Relaxed crystal structures

Cu(SCN)2 (P-1), relaxed in r2SCAN+rVV10:
{"group": "P-1", "cell": {"a": 3.829, "b": 5.47, "c": 6.006, "alpha": 79.43, "beta": 85.27, "gamma": 71.05}, "sites": [["Cu", "1a", 0, 0, 0], ["C", "2i", 0.2268, 0.513, 0.7868], ["N", "2i", 0.1621, 0.7196, 0.8379], ["S", "2i", 0.3232, 0.2249, 0.7145]]}

CsNi(SCN)3 (P21/c), relaxed in r2SCAN+rVV10:
{"group": "P2_1/c", "cell": {"a": 5.508, "b": 13.069, "c": 13.017, "beta": 107.69}, "sites": [["Cs", "4e", 0.0548, 0.2256, 0.2164], ["Ni", "2a", 0, 0, 0], ["Ni", "2d", 0.5, 0, 0.5], ["C", "4e", 0.0362, 0.5941, 0.0735], ["C", "4e", 0.3244, 0.5496, 0.7373], ["C", "4e", 0.4814, 0.6185, 0.491], ["N", "4e", 0.1602, 0.0583, 0.4283], ["N", "4e", 0.1965, 0.5098, 0.659], ["N", "4e", 0.2738, 0.5864, 0.4708], ["S", "4e", 0.229, 0.1628, 0.9816], ["S", "4e", 0.3061, 0.6466, 0.0755], ["S", "4e", 0.4994, 0.6094, 0.8448]]}

MnTa4C2S4 (P2/m), relaxed in r2SCAN+rVV10:
{"group": "P2/m", "cell": {"a": 5.748, "b": 3.329, "c": 8.914, "beta": 101.91}, "sites": [["Mn", "1a", 0, 0, 0], ["Ta", "2m", 0.1196, 0, 0.373], ["Ta", "2n", 0.3681, 0.5, 0.6275], ["C", "1f", 0, 0.5, 0.5], ["C", "1g", 0.5, 0, 0.5], ["S", "2m", 0.2734, 0, 0.818], ["S", "2n", 0.2343, 0.5, 0.1818]]}

CsMn(SCN)3 (P21/c), relaxed in r2SCAN+rVV10:
{"group": "P2_1/c", "cell": {"a": 5.628, "b": 13.3, "c": 13.351, "beta": 108.72}, "sites": [["Cs", "4e", 0.0592, 0.2225, 0.2152], ["Mn", "2a", 0, 0, 0], ["Mn", "2d", 0.5, 0, 0.5], ["C", "4e", 0.0431, 0.5953, 0.0793], ["C", "4e", 0.3333, 0.5505, 0.7391], ["C", "4e", 0.485, 0.6242, 0.4927], ["N", "4e", 0.1467, 0.0575, 0.4218], ["N", "4e", 0.2136, 0.5031, 0.6663], ["N", "4e", 0.2815, 0.5909, 0.4711], ["S", "4e", 0.2342, 0.1715, 0.9782], ["S", "4e", 0.3003, 0.6518, 0.0812], ["S", "4e", 0.4955, 0.6182, 0.84]]}

MnTa4C2S4 (R-3m), relaxed in r2SCAN+rVV10:
{"group": "R-3m", "cell": {"a": 3.297, "c": 52.391}, "sites": [["Mn", "3a", 0, 0, 0], ["S", "6c", 0, 0, 0.364], ["Ta", "6c", 0, 0, 0.064], ["C", "6c", 0, 0, 0.7518], ["Ta", "6c", 0, 0, 0.441], ["S", "6c", 0, 0, 0.1379]]}
